Relaxed point defects in Sn2Nb2O7 (C2/m)

Each is one defect in a periodic cell, named by the atoms that it adds and removes. Nearby atoms may have rearranged, and its site needn't be the most stable one. Unless it was free, the lattice is the bulk crystal's, which may come from another functional.

One O vacancy (Nb16O55Sn16, charge +2), loosely relaxed in r2SCAN:
87
Lattice="-0.8182 0 10.8365 7.6334 7.2119 5.4698 -7.6334 7.2119 -5.4698" pbc="T T T"
O -5.699 8.938 -2.955
Nb -5.974 7.067 -2.615
O -4.841 7.172 -1.038
Sn -3.966 8.909 -0.06
Sn -4.033 5.48 0.015
O 0.823 3.637 0.95
O 0.871 10.867 1.047
O -3.185 7.215 1.056
O -5.717 5.856 1.549
O -1.64 5.049 1.63
O -5.658 8.653 1.562
O -1.735 9.419 1.59
O -1.798 12.206 1.594
O -1.716 2.211 1.653
O 2.128 5.738 1.996
Nb 2.012 3.704 2.491
Nb -6.277 7.274 2.648
Nb 1.922 10.694 2.632
O -4.217 3.629 2.665
Nb -2.27 3.652 2.675
Nb -2.157 7.281 2.691
Nb -2.278 10.796 2.742
O -0.224 7.269 2.807
Nb 1.704 7.382 2.815
O -4.226 10.783 2.773
O -0.276 14.315 2.762
O 1.462 12.238 3.591
O -2.703 5.932 3.829
O 5.309 8.642 3.804
O -2.743 8.693 3.849
O 1.339 9.382 3.832
O 1.185 4.068 4.035
O -5.143 7.249 4.207
O -1.117 10.809 4.302
O -1.417 3.6 4.402
O 2.742 7.167 4.41
Sn -4.413 5.535 5.347
Sn -4.302 8.913 5.328
Sn -0.557 1.915 5.438
Sn -0.384 5.245 5.391
Sn 3.714 5.446 5.43
Sn -0.425 12.532 5.448
Sn 3.559 8.904 5.518
Sn -0.423 9.087 5.49
O -3.54 7.225 6.429
O 4.402 7.192 6.549
O 0.399 10.825 6.542
O 0.273 3.57 6.599
O -6.106 6.317 6.725
O -2.113 2.182 6.921
O -2.081 4.972 6.936
O -2.144 9.511 6.911
O -2.071 12.286 6.904
O 1.963 5.691 7.016
O 1.886 8.496 7.016
O -4.604 3.623 7.94
O -0.608 0.07 8.017
Nb -2.67 3.613 8.068
Nb 1.446 3.572 8.125
Nb 1.355 7.082 8.098
Nb -2.549 7.163 8.087
O -0.601 7.183 8.09
O -4.501 10.912 8.078
Nb -2.602 10.901 8.071
Nb 5.446 7.101 8.174
Nb 1.457 10.915 8.159
O -3.158 5.75 9.138
O 0.846 2.188 9.23
O 0.863 4.98 9.22
O -3.056 8.56 9.201
O 0.849 12.317 9.236
O 4.878 5.699 9.338
O 0.917 9.526 9.251
O 4.974 8.427 9.386
O -1.651 3.609 9.709
O 2.412 7.186 9.714
O -1.578 10.846 9.708
Sn -0.844 1.912 10.807
Sn -0.823 5.341 10.771
Sn 3.283 5.504 10.804
Sn 3.231 8.935 10.764
Sn -0.787 9.124 10.753
Sn -0.817 12.592 10.8
O 3.951 7.217 11.943
O 1.514 8.636 12.429
Nb 5.073 7.267 13.529
O 4.591 5.855 14.66

One O vacancy (Nb16O55Sn16, charge +1, atomic moments summing to 0.9 μB), loosely relaxed in r2SCAN:
87
Lattice="-0.8182 0 10.8365 7.6334 7.2119 5.4698 -7.6334 7.2119 -5.4698" pbc="T T T"
O -5.824 9.011 -2.75
Nb -5.991 7.081 -2.615
O -2.46 5.568 -1.708
O -4.836 7.176 -1.009
Sn -3.909 8.889 -0.126
Sn -4.073 5.495 0.011
Sn -0.099 12.617 0.005
Sn -0.124 1.922 0.068
O 0.83 3.624 0.956
O 0.846 10.884 1.019
O -3.2 7.226 1.066
O -5.656 8.688 1.541
O -1.812 2.494 1.567
O -5.746 5.909 1.586
O -1.868 12.103 1.639
O -1.532 5.273 1.657
O -1.679 9.31 1.662
O 2.099 5.77 1.92
Nb 1.988 3.729 2.562
Nb 1.905 10.641 2.606
O -4.242 3.756 2.675
Nb -2.294 3.881 2.664
Nb -2.103 7.275 2.659
Nb -6.299 7.359 2.701
O -0.336 14.272 2.686
Nb 1.731 7.385 2.811
Nb -2.275 10.676 2.809
O -0.182 7.272 2.901
O -4.212 10.617 2.855
O 1.525 12.255 3.496
O -2.719 5.914 3.811
O -2.648 8.655 3.945
O 1.388 9.367 3.878
O 1.248 4.276 4.12
O -5.065 7.297 4.177
O -1.391 3.607 4.347
O -1.039 10.781 4.31
O 2.789 7.135 4.397
Sn -0.613 1.873 5.37
Sn -0.381 5.216 5.421
Sn 3.724 5.399 5.41
Sn -4.444 5.596 5.356
Sn -4.216 8.929 5.402
Sn -0.405 12.536 5.415
Sn 3.499 8.865 5.599
Sn -0.433 9.084 5.568
O -3.434 7.202 6.425
O 0.233 3.511 6.598
O 4.435 7.158 6.567
O 0.43 10.864 6.574
O -6.069 6.542 6.661
O -2.181 2.156 6.831
O -2.204 9.7 6.84
O -2.024 12.454 6.854
O -2.106 4.905 6.966
O 2.083 5.469 7.001
O 1.832 8.259 6.981
O -0.619 0.179 7.913
Nb -2.607 11.071 8.041
Nb 1.47 3.445 8.073
Nb -2.711 3.54 8.109
Nb 1.361 6.851 8.069
Nb -2.534 6.96 8.115
O -0.582 7.064 8.111
Nb 5.419 6.917 8.214
Nb 1.448 11.172 8.182
O 0.821 2.113 9.227
O 0.922 4.895 9.19
O -3.025 8.358 9.192
O 0.72 12.553 9.245
O 0.988 9.763 9.275
O 4.823 5.537 9.403
O 5.026 8.293 9.412
O -1.624 3.59 9.708
O 2.378 7.15 9.679
O -1.615 10.857 9.689
Sn 3.254 8.927 10.679
Sn -0.671 9.156 10.657
Sn -0.736 5.315 10.767
Sn 3.205 5.475 10.844
O 3.852 7.23 11.944
O 1.437 8.661 12.378
O 3 10.765 13.359
Nb 5.079 7.33 13.451
O 3.146 3.743 13.556
O 4.68 5.905 14.621
O 4.497 8.701 14.596

One Nb vacancy (Nb15O56Sn16, charge -5), loosely relaxed in r2SCAN:
87
Lattice="-0.8182 0 10.8365 7.6334 7.2119 5.4698 -7.6334 7.2119 -5.4698" pbc="T T T"
O -2.267 5.765 -1.525
O -2.204 8.488 -1.491
O -4.914 7.201 -1.025
Sn -4.239 5.526 -0.151
Sn -4.209 8.868 -0.163
Sn -0.211 5.36 0.015
Sn -0.205 9.046 0.01
Sn 0.342 12.498 0.261
O 0.362 3.786 1.377
O -3.592 7.196 1.365
O -1.935 9.274 1.443
O 0.291 10.64 1.438
O -1.946 2.309 1.475
O -1.91 5.133 1.488
O -5.906 5.776 1.505
O -5.876 8.669 1.513
O -1.97 12.141 1.48
O -0.258 7.234 2.382
Nb -2.279 3.683 2.641
Nb 1.967 3.81 2.566
Nb -2.197 7.204 2.637
Nb 1.931 10.612 2.579
Nb -2.25 10.719 2.616
O -4.234 3.678 2.712
Nb -6.217 7.221 2.653
O -4.198 10.748 2.725
O -8.131 7.248 2.809
Nb 1.675 7.208 2.797
O 3.944 3.867 2.885
O 3.914 10.564 2.879
O 1.13 5.339 3.721
O 1.165 9.087 3.764
O -2.473 5.822 3.89
O 5.438 5.895 3.896
O -2.495 8.604 3.858
O 5.401 8.564 3.899
O 1.522 2.714 4.013
O 1.508 11.733 4.005
O -1.13 3.595 4.223
O 2.948 7.209 4.245
O -1.139 10.816 4.223
O -5.191 7.215 4.279
Sn -0.133 1.907 5.211
Sn -0.174 12.527 5.207
Sn -0.405 5.351 5.289
Sn -0.401 9.072 5.314
Sn -4.362 5.397 5.45
Sn 3.78 5.49 5.385
Sn 3.736 8.929 5.385
Sn -4.345 9.022 5.458
O 4.43 7.218 6.448
O 0.371 3.644 6.519
O 0.361 10.777 6.512
O -3.797 7.204 6.616
O -2.307 4.871 7.009
O -2.299 9.583 7.043
O -1.945 12.429 7.04
O -1.968 2.043 7.064
O 1.969 5.791 7.119
O 1.889 8.545 7.086
Nb 1.479 3.668 8.107
O -0.655 7.181 8.098
O 7.18 7.24 8.13
Nb 1.448 10.793 8.118
Nb -2.587 11.048 8.145
Nb -2.616 3.426 8.16
Nb -2.615 7.138 8.16
Nb 1.312 7.17 8.184
Nb 5.39 7.228 8.182
O 0.969 2.309 9.296
O 0.901 5.015 9.269
O 4.88 5.797 9.325
O 4.837 8.675 9.291
O 0.933 9.438 9.279
O 0.916 12.165 9.272
O -1.539 3.574 9.748
O 2.415 7.213 9.794
O -1.555 10.841 9.758
Sn 3.248 8.938 10.843
Sn 3.289 5.508 10.851
Sn -0.441 1.929 11.074
O 4.028 7.229 11.965
O 1.505 12.091 12.128
O 1.535 2.301 12.162
O 1.521 5.799 12.436
O 1.474 8.621 12.412
Nb 5.201 7.242 13.536

One Nb vacancy (Nb15O56Sn16, charge -4, atomic moments summing to 0.8 μB), loosely relaxed in r2SCAN:
87
Lattice="-0.8182 0 10.8365 7.6334 7.2119 5.4698 -7.6334 7.2119 -5.4698" pbc="T T T"
O -2.593 5.406 -1.52
O -1.976 8.109 -1.404
O -4.947 7.18 -1.13
Sn -4.393 5.542 -0.194
Sn -4.095 8.8 -0.248
Sn -0.278 8.941 -0.142
Sn -0.226 5.276 0.068
Sn 0.15 12.471 0.394
O -3.458 7.058 1.115
O -1.968 9.176 1.199
O 0.513 3.777 1.302
O -1.945 2.269 1.546
O -1.877 4.981 1.489
O -5.846 5.819 1.5
O -5.693 8.654 1.493
O 2.186 8.675 1.605
O -2.071 12.19 1.568
O 0.014 10.685 1.747
O -0.258 7.08 2.324
Nb -2.182 7.062 2.537
Nb -2.073 10.572 2.501
Nb 2.014 3.845 2.589
Nb 1.838 10.573 2.618
O -4.314 3.728 2.678
Nb -6.21 7.283 2.678
O -4.072 10.705 2.702
Nb -2.356 3.611 2.753
Nb 1.681 7.203 2.793
O 3.832 10.481 2.829
O 3.932 4.057 2.981
O -2.369 8.556 3.638
O 1.22 5.321 3.774
O -2.636 5.747 3.819
O 1.038 9.042 3.822
O 1.536 2.671 3.95
O 5.388 8.632 3.954
O 1.653 11.705 4.13
O -1.066 3.636 4.233
O 2.965 7.254 4.234
O -5.159 7.172 4.267
O -1.241 10.833 4.267
Sn -0.062 1.924 5.194
Sn -0.364 12.577 5.18
Sn -0.302 5.313 5.339
Sn -4.438 5.463 5.39
Sn 3.69 8.938 5.394
Sn -0.426 9.078 5.377
Sn 3.782 5.512 5.474
Sn -4.14 9.129 5.599
O 0.491 3.624 6.482
O 4.379 7.275 6.502
O 0.269 10.837 6.532
O -3.712 7.167 6.695
O -5.89 9.562 6.702
O 1.749 8.383 6.886
O -1.923 12.619 6.997
O -2.044 2.109 7.089
O 2.052 5.695 7.103
O -2.543 9.801 7.124
O -2.14 4.882 7.181
Nb 1.623 3.627 8.087
O -0.63 7.051 8.069
Nb 1.316 7.1 8.124
O 7.195 7.359 8.121
Nb 1.364 10.955 8.117
O -0.488 0.172 8.205
Nb -2.584 6.737 8.186
Nb 5.409 7.441 8.192
Nb -2.606 11.296 8.2
Nb -2.696 3.407 8.295
O 0.943 9.486 9.141
O 1.054 2.227 9.251
O 1.033 4.94 9.275
O 4.807 8.912 9.333
O 0.804 12.31 9.261
O 5.008 6.149 9.52
O 2.418 7.267 9.734
O -1.501 3.5 9.793
O -1.616 10.839 9.792
Sn 3.331 5.601 10.8
Sn 3.14 9.011 10.841
Sn -0.25 1.913 11.043
O 3.931 7.323 12.009
O 1.317 11.918 12.06
O 1.495 5.86 12.399
Nb 5.202 7.367 13.49
O 4.71 6.007 14.753

One Sn vacancy (Nb16O56Sn15, charge -2), loosely relaxed in r2SCAN:
87
Lattice="-0.8182 0 10.8365 7.6334 7.2119 5.4698 -7.6334 7.2119 -5.4698" pbc="T T T"
Nb -5.891 7.278 -2.742
O -2.387 5.839 -1.677
O -2.298 8.601 -1.629
O -4.833 7.204 -1.115
Sn -0.002 5.143 -0.002
Sn -4.011 5.498 -0.027
Sn -4.061 8.931 -0.038
Sn -0.004 9.122 0
O -3.206 7.226 1.06
O 0.833 10.855 1.059
O 0.773 3.655 1.266
O -1.798 4.918 1.524
O -5.731 8.573 1.465
O -1.876 2.104 1.61
O -5.732 5.851 1.582
O -1.671 9.473 1.595
O -1.649 12.223 1.6
O -4.212 10.823 2.612
O -0.211 0.029 2.707
Nb -2.277 3.541 2.68
Nb 1.871 3.599 2.74
Nb -2.151 7.227 2.686
O -0.203 7.171 2.691
Nb 1.754 7.219 2.743
Nb -6.294 7.258 2.69
Nb 1.851 10.819 2.712
Nb -2.268 10.85 2.703
O 3.78 10.84 2.759
O -2.694 5.837 3.804
O 5.334 5.91 3.85
O -2.705 8.616 3.777
O 5.225 8.659 3.797
O 1.237 9.432 3.797
O 1.279 12.2 3.824
O 1.325 2.183 3.878
O 1.357 4.989 3.915
O -1.179 3.586 4.288
O -5.193 7.184 4.287
O -1.233 10.833 4.344
O 2.795 7.248 4.373
Sn -0.404 1.868 5.414
Sn -0.409 5.305 5.416
Sn -4.365 5.503 5.403
Sn 3.553 5.506 5.418
Sn -4.564 8.952 5.386
Sn 3.746 8.953 5.447
Sn -0.413 9.107 5.414
Sn -0.401 12.547 5.424
O 0.361 3.591 6.541
O -3.616 7.245 6.462
O 4.382 7.182 6.536
O 0.418 10.828 6.492
O -2.177 4.984 6.92
O -2.131 2.174 6.965
O 1.88 5.836 7.025
O -6.153 5.907 6.975
O -6.049 8.66 7.035
O -2.057 9.431 7.028
O -2.085 12.196 7.011
O 1.9 8.616 7.07
O -0.599 0.019 8.126
Nb -2.686 3.594 8.096
Nb 1.461 3.55 8.148
Nb -2.569 7.215 8.088
O -0.612 7.165 8.133
Nb 5.484 7.244 8.132
O -4.594 10.839 8.08
Nb -2.665 10.817 8.119
Nb 1.453 10.817 8.135
Nb 1.335 7.22 8.152
O 3.397 10.817 8.222
O 1.057 2.113 9.218
O 4.893 5.834 9.233
O 0.844 9.441 9.242
O 0.865 12.192 9.244
O 0.978 4.927 9.306
O 4.918 8.552 9.362
O -1.593 3.653 9.572
O 2.39 7.218 9.78
O -1.647 10.856 9.771
Sn -0.808 12.587 10.831
Sn 3.201 5.492 10.859
Sn 3.248 8.921 10.869
O 4.026 7.2 11.945
O 1.573 5.84 12.515
O 1.492 8.602 12.461
Nb 5.081 7.284 13.573

One interstitial O atom (Nb16O57Sn16, charge -2), loosely relaxed in r2SCAN:
89
Lattice="-0.8182 0 10.8365 7.6334 7.2119 5.4698 -7.6334 7.2119 -5.4698" pbc="T T T"
Nb -5.908 7.345 -2.757
O -2.331 5.683 -1.631
O -2.213 8.438 -1.552
O -4.716 7.178 -1.278
Sn -4.091 5.457 -0.143
Sn -3.769 8.955 -0.065
O 1.112 10.884 0.851
O 0.811 3.582 1.048
O -3.149 7.115 0.959
O -1.918 9.73 0.984
O -1.786 4.818 1.531
O -5.752 5.921 1.602
O -5.798 8.683 1.56
O -1.584 2.078 1.776
O 2.086 8.504 2.051
O -1.827 12.356 2.174
O -4.322 3.732 2.518
Nb 1.969 3.505 2.613
Nb -2.133 6.884 2.601
O -0.192 0.041 2.733
O -0.197 6.882 2.716
Nb -6.322 7.308 2.716
Nb -2.099 10.61 2.692
O -4.145 10.653 2.706
Nb -2.385 3.504 2.767
Nb 1.747 6.873 2.837
Nb 1.674 10.627 2.803
O -0.184 9.957 2.919
O 1.443 12.385 3.348
O -2.495 8.478 3.453
O 1.253 2.09 3.68
O 1.367 4.808 3.847
O -2.769 5.628 3.816
O 5.317 5.944 3.849
O 5.236 8.723 3.785
O -5.066 7.277 4.2
O -1.248 3.562 4.35
O 2.745 7.085 4.489
O 1.752 9.791 4.543
O -1.676 10.898 4.663
Sn -0.347 9.23 5.271
Sn -0.671 12.625 5.344
Sn -0.419 1.866 5.448
Sn -4.621 5.538 5.438
Sn -4.383 8.962 5.422
Sn -0.489 5.242 5.464
Sn 3.76 5.414 5.494
Sn 3.443 8.92 5.556
O 0.366 3.543 6.505
O -6.386 6.343 6.492
O -3.646 7.179 6.505
O 4.397 7.096 6.671
O 0.265 10.846 6.671
O -2.177 2.236 6.912
O -2.141 4.961 6.991
O 1.817 8.285 6.993
O -5.938 8.821 6.987
O -2.162 9.419 7.036
O -2.131 12.403 6.957
O 2.049 5.524 7.065
Nb -2.587 10.896 8.034
O -0.653 0.164 8.101
Nb 1.568 3.518 8.063
Nb -2.797 3.555 8.115
Nb 1.331 6.924 8.118
Nb -2.554 7.092 8.1
O -0.615 7.106 8.133
Nb 5.512 7.36 8.183
O -4.522 10.824 8.18
Nb 1.387 11.107 8.161
O 4.55 8.848 9.123
O 0.846 4.902 9.176
O 0.965 2.217 9.334
O 1.087 9.675 9.268
O 0.778 12.537 9.302
O -1.505 10.842 9.575
O -1.642 3.547 9.721
O 5.143 6.426 9.797
O 2.315 7.168 9.754
Sn 3.072 8.979 10.742
Sn -0.787 1.887 10.787
Sn -0.824 5.251 10.758
Sn 3.362 5.537 10.842
Sn -0.773 9.213 10.826
Sn -0.64 12.632 10.946
O 3.81 7.264 12.039
O 1.595 5.624 12.459
O 2.933 10.81 13.469
Nb 5.009 7.316 13.553

One interstitial Nb atom (Nb17O56Sn16, charge +5), loosely relaxed in r2SCAN:
89
Lattice="-0.8182 0 10.8365 7.6334 7.2119 5.4698 -7.6334 7.2119 -5.4698" pbc="T T T"
O -5.478 6.072 -3.792
O -5.359 8.662 -3.767
O -3.73 10.561 -2.554
Nb -5.992 7.47 -2.398
O -2.439 5.675 -1.621
O -4.659 7.381 -0.993
Sn -4.076 5.579 0.146
Sn -3.897 9.009 0.146
O 0.831 3.496 0.986
O 0.97 10.893 1.125
O -1.838 11.889 1.2
O -3.185 7.273 1.277
O 1.911 7.975 1.496
O -5.803 5.92 1.58
O -5.669 8.677 1.552
O -1.766 2.249 1.678
O -1.576 5.076 1.796
Nb 0.4 9.126 1.975
O -1.491 9.382 2.017
Nb 1.993 3.356 2.515
O -4.268 3.651 2.572
Nb 2.083 11.569 2.622
Nb -6.333 7.354 2.711
O -0.285 0.138 2.82
Nb -2.315 3.678 2.794
Nb 1.784 6.5 2.813
O -4.209 10.667 2.791
Nb -2.368 11.11 2.794
Nb -2.152 7.054 2.862
O -0.133 7.287 2.867
O 1.201 9.949 3.49
O 1.086 4.814 3.59
O 5.279 8.597 3.803
O 1.315 2.166 3.893
O -2.904 5.645 3.855
O 1.389 12.657 3.999
O -2.584 8.342 4.13
O 2.804 7.113 4.233
O -5.21 7.29 4.279
O -1.313 3.593 4.438
O -1.26 10.962 4.359
Sn -4.549 5.525 5.318
Sn -4.293 8.944 5.406
Sn 3.545 8.906 5.358
Sn -0.523 1.882 5.503
Sn -0.41 5.263 5.466
Sn 3.794 5.397 5.492
Sn -0.535 9.202 5.507
Sn -0.467 12.68 5.482
O 4.512 7.243 6.421
O 0.37 3.578 6.513
O 0.341 10.954 6.535
O -3.698 7.194 6.561
O -2.286 12.34 6.844
O 1.927 8.351 6.869
O -2.173 9.534 6.887
O -2.176 2.304 6.968
O 2.017 5.587 7.125
O -1.932 5.088 7.161
O -4.622 3.663 8.049
Nb -2.691 10.938 8.015
Nb 1.442 3.566 8.113
Nb -2.592 6.979 8.094
Nb 1.389 7.078 8.064
Nb 5.444 7.534 8.095
Nb 1.452 11.019 8.097
Nb -2.668 3.631 8.164
O -0.59 7.329 8.336
O 4.969 5.843 8.897
O 0.921 9.471 9.038
O 0.755 2.145 9.165
O 0.806 4.896 9.26
O -2.826 8.438 9.305
O 4.711 8.698 9.346
O 0.961 12.324 9.339
O -1.448 10.836 9.486
O 2.381 7.203 9.698
O -1.676 3.555 9.801
Sn -0.847 8.874 9.995
Sn -0.879 12.559 10.73
Sn -0.818 1.789 10.77
Sn -0.772 5.217 10.815
Sn 3.306 5.495 10.772
Sn 3.066 8.924 10.846
O 3.918 7.261 11.93
O 1.869 5.286 12.527
Nb 5.015 7.217 13.531
O 6.966 7.223 13.559
O 4.567 5.761 14.666

One interstitial Nb atom (Nb17O56Sn16, charge +4, atomic moments summing to 0.9 μB), loosely relaxed in r2SCAN:
89
Lattice="-0.8182 0 10.8365 7.6334 7.2119 5.4698 -7.6334 7.2119 -5.4698" pbc="T T T"
O -5.428 6.066 -3.783
O -5.35 8.678 -3.785
O -3.721 10.589 -2.581
Nb -5.985 7.467 -2.434
O -2.402 5.674 -1.603
O -4.667 7.365 -1.011
Sn -4.079 5.575 0.132
Sn -3.941 9.009 0.12
O 0.793 3.5 1.013
O 0.985 10.887 1.157
O -1.873 11.939 1.22
O -3.216 7.277 1.258
O -1.781 2.251 1.65
O -5.781 5.92 1.597
O -5.69 8.672 1.55
O -1.643 5.057 1.739
Nb 0.484 9.039 2.035
O -1.474 9.405 2.022
Nb 1.989 3.401 2.521
Nb 2.071 11.534 2.641
Nb -6.338 7.345 2.723
O -0.275 0.176 2.779
Nb -2.327 3.658 2.776
Nb 1.766 6.581 2.833
O -0.182 7.222 2.823
O -4.201 10.658 2.778
Nb -2.339 11.025 2.774
Nb -2.192 7.067 2.851
O 1.135 4.821 3.63
O 1.248 9.932 3.553
O 5.271 8.613 3.809
O 1.352 2.175 3.896
O -2.892 5.648 3.855
O 1.327 12.669 3.968
O -2.612 8.361 4.114
O 2.808 7.156 4.252
O -5.213 7.289 4.292
O -1.283 3.595 4.405
O -1.263 10.955 4.38
Sn -4.547 5.53 5.349
Sn -0.384 5.257 5.434
Sn -4.315 8.946 5.425
Sn 3.542 8.917 5.384
Sn -0.511 1.879 5.475
Sn 3.803 5.399 5.488
Sn -0.534 9.207 5.515
Sn -0.482 12.685 5.452
O 4.489 7.244 6.439
O 0.366 3.573 6.514
O 0.351 10.959 6.531
O -3.681 7.195 6.558
O 1.895 8.329 6.866
O -2.151 9.543 6.912
O -2.275 12.349 6.862
O -2.155 2.267 6.975
O -1.954 5.07 7.132
O 2.034 5.564 7.113
O -4.603 3.674 8.035
Nb -2.681 10.95 8.029
O 3.351 10.857 8.04
Nb 1.451 3.561 8.107
Nb -2.577 6.979 8.1
Nb 1.383 7.044 8.058
Nb 5.433 7.492 8.112
Nb 1.439 11.035 8.104
Nb -2.658 3.619 8.151
O -0.591 7.3 8.325
O 5.017 5.834 8.936
O 0.889 9.493 9.04
O 0.781 2.152 9.187
O 0.814 4.904 9.247
O -2.83 8.434 9.305
O 4.726 8.706 9.334
O 0.924 12.348 9.329
O -1.481 10.838 9.539
O 2.399 7.195 9.67
O -1.658 3.556 9.787
Sn -0.86 8.882 10.043
Sn -0.835 1.796 10.784
Sn -0.787 5.224 10.824
Sn 3.276 5.482 10.802
Sn 3.035 8.908 10.849
Sn -0.886 12.55 10.773
O 3.925 7.259 11.927
O 1.187 7.973 12.221
O 1.823 5.313 12.505
Nb 5.018 7.242 13.527
O 6.97 7.242 13.567
O 4.582 5.79 14.674

One interstitial Sn atom (Nb16O56Sn17, charge +4), loosely relaxed in r2SCAN:
89
Lattice="-0.8182 0 10.8365 7.6334 7.2119 5.4698 -7.6334 7.2119 -5.4698" pbc="T T T"
O -5.498 5.974 -3.733
O -5.29 8.68 -3.735
Nb -5.902 7.421 -2.454
O -3.737 10.614 -2.498
O -2.686 5.475 -1.742
O -4.694 7.378 -0.946
Sn 0.015 5.194 0.022
Sn -4.141 5.555 0.161
Sn -3.827 9.006 0.15
O 0.923 3.533 0.977
O 0.966 10.97 1.083
O -3.099 7.262 1.272
O 2.04 8.047 1.521
O -5.548 8.728 1.591
O -1.626 12.532 1.563
O -1.604 2.183 1.674
O -5.8 5.922 1.66
Sn 0.23 9.082 1.655
O -1.524 4.944 1.843
O -1.667 9.726 1.931
Nb 1.983 3.426 2.601
O -0.192 7.262 2.685
Nb -6.289 7.421 2.708
Nb 2.012 11.366 2.727
Nb -2.324 3.52 2.811
Nb 1.793 6.639 2.798
Nb -2.314 11.278 2.807
O -0.194 0.133 2.916
Nb -2.165 6.855 2.861
O 0.981 9.857 3.398
O 1.054 4.879 3.611
O -3.08 5.454 3.746
O 5.277 8.669 3.806
O 1.322 2.209 3.912
O -2.524 8.176 4.117
O 1.524 12.524 4.122
O 2.759 7.141 4.337
O -5.274 7.244 4.327
O -1.362 11.019 4.437
O -1.317 3.537 4.455
Sn -4.635 5.421 5.326
Sn -0.413 5.226 5.421
Sn -4.229 8.902 5.393
Sn 3.425 8.953 5.383
Sn -0.549 9.224 5.384
Sn -0.422 1.866 5.476
Sn 3.804 5.521 5.477
Sn -0.423 12.728 5.512
O 0.463 3.593 6.442
O -3.658 7.147 6.54
O 4.407 7.353 6.462
O 0.341 10.951 6.536
O 1.833 8.438 6.86
O -2.23 9.687 6.864
O -2.212 12.491 6.857
O -2.096 2.236 7.011
O 1.966 5.681 7.004
O -1.867 4.957 7.271
O 3.359 10.659 7.904
Nb 1.351 7.105 8.049
Nb -2.722 11.068 7.996
O -0.615 0.047 8.124
Nb 1.472 3.647 8.091
Nb -2.639 6.738 8.054
Nb 5.517 7.428 8.055
Nb 1.47 10.879 8.065
Nb -2.742 3.478 8.247
O 3.437 3.698 8.263
O -0.635 7.304 8.294
O 0.84 9.36 9.049
O 0.808 2.225 9.147
O 0.761 4.995 9.166
O 4.927 6.003 9.222
O 4.773 8.695 9.244
O -2.851 8.215 9.282
O 1.091 12.111 9.405
O -1.561 10.799 9.512
O 2.377 7.202 9.662
Sn -0.973 8.814 9.824
O -1.699 3.539 9.871
Sn -0.748 1.806 10.821
Sn 3.35 5.537 10.772
Sn 3.035 8.921 10.814
Sn -0.733 12.568 10.762
O 3.935 7.32 11.908
O 1.89 5.366 12.636
O 2.944 10.647 13.433
Nb 5.065 7.305 13.486
O 4.517 5.874 14.614

One interstitial Sn atom (Nb16O56Sn17, charge +2), loosely relaxed in r2SCAN:
89
Lattice="-0.8182 0 10.8365 7.6334 7.2119 5.4698 -7.6334 7.2119 -5.4698" pbc="T T T"
O -5.173 5.747 -3.579
Nb -5.881 7.246 -2.68
O -3.816 10.777 -2.691
O -2.241 8.696 -1.442
O -4.728 7.271 -1.119
Sn -3.88 5.562 -0.151
Sn -0.366 12.796 -0.092
Sn -0.031 1.816 -0.013
Sn -4.065 8.981 0.128
Sn -0.377 9.21 0.353
O 0.81 3.499 1.027
O -3.128 7.166 1.056
O -2.164 9.565 1.436
O -1.902 12.545 1.384
O -5.648 5.733 1.545
O -1.569 4.989 1.637
O -1.668 2.14 1.681
O 2.192 8.501 1.709
O -5.563 8.443 1.771
O -0.017 10.791 1.951
O -0.21 0.026 2.537
O -4.073 3.589 2.537
Nb -2.194 11.082 2.61
Nb -2.151 3.606 2.729
Nb 1.867 3.589 2.66
Nb -2.136 7.022 2.717
Nb 1.736 7.042 2.657
O -0.217 7.284 2.689
O -4.157 10.86 2.697
O 3.783 10.781 2.772
Nb 1.681 11.118 2.833
Nb -6.244 7.036 2.858
O 1.295 2.147 3.691
O 1.279 4.962 3.79
O -2.643 8.346 3.845
O -2.68 5.593 3.891
O 1.075 12.527 3.954
O 5.52 6.102 4.166
O 1.53 9.805 4.164
O 2.764 7.271 4.289
O -1.384 10.847 4.334
O -1.088 3.522 4.363
O -5.089 7.062 4.384
Sn 3.553 9.081 5.24
Sn -0.353 9.17 5.28
Sn -0.351 1.796 5.391
Sn -4.401 8.859 5.399
Sn -0.644 12.653 5.383
Sn -4.012 5.49 5.538
Sn 3.453 5.636 5.535
Sn -0.352 5.217 5.554
O 0.231 10.961 6.392
O -3.435 7.206 6.509
O 0.474 3.505 6.633
O 4.182 7.386 6.635
O -2.354 4.633 6.731
O -2.207 1.933 6.82
O 1.834 8.959 6.842
O -6.07 8.471 6.88
O 1.733 6.177 6.968
O -2.069 9.394 7.098
O -2.214 12.233 7.254
Nb 1.637 10.95 7.681
Nb 5.485 7.275 8.03
Nb -2.796 3.358 8.097
Nb 1.379 7.573 8.109
Nb 1.557 3.26 8.208
Nb -2.46 7.388 8.2
Nb -2.701 10.729 8.226
O -0.568 14.332 8.161
O -0.531 7.283 8.285
O -2.99 5.878 9.118
O 1.145 9.624 9.099
O 1.034 12.133 9.144
O 4.989 5.821 9.178
O 0.893 1.88 9.345
O 1.077 4.638 9.349
O 5.052 8.524 9.444
O -1.603 3.539 9.624
O 2.459 7.2 9.669
O -1.709 10.899 9.897
Sn -0.688 5.229 10.693
Sn 3.103 5.344 10.712
Sn 3.55 8.71 10.849
Sn 1.527 10.786 10.802
O 3.924 7.024 11.959
O 1.492 5.648 12.344
Nb 5.137 7.168 13.484
O 4.494 8.658 14.509
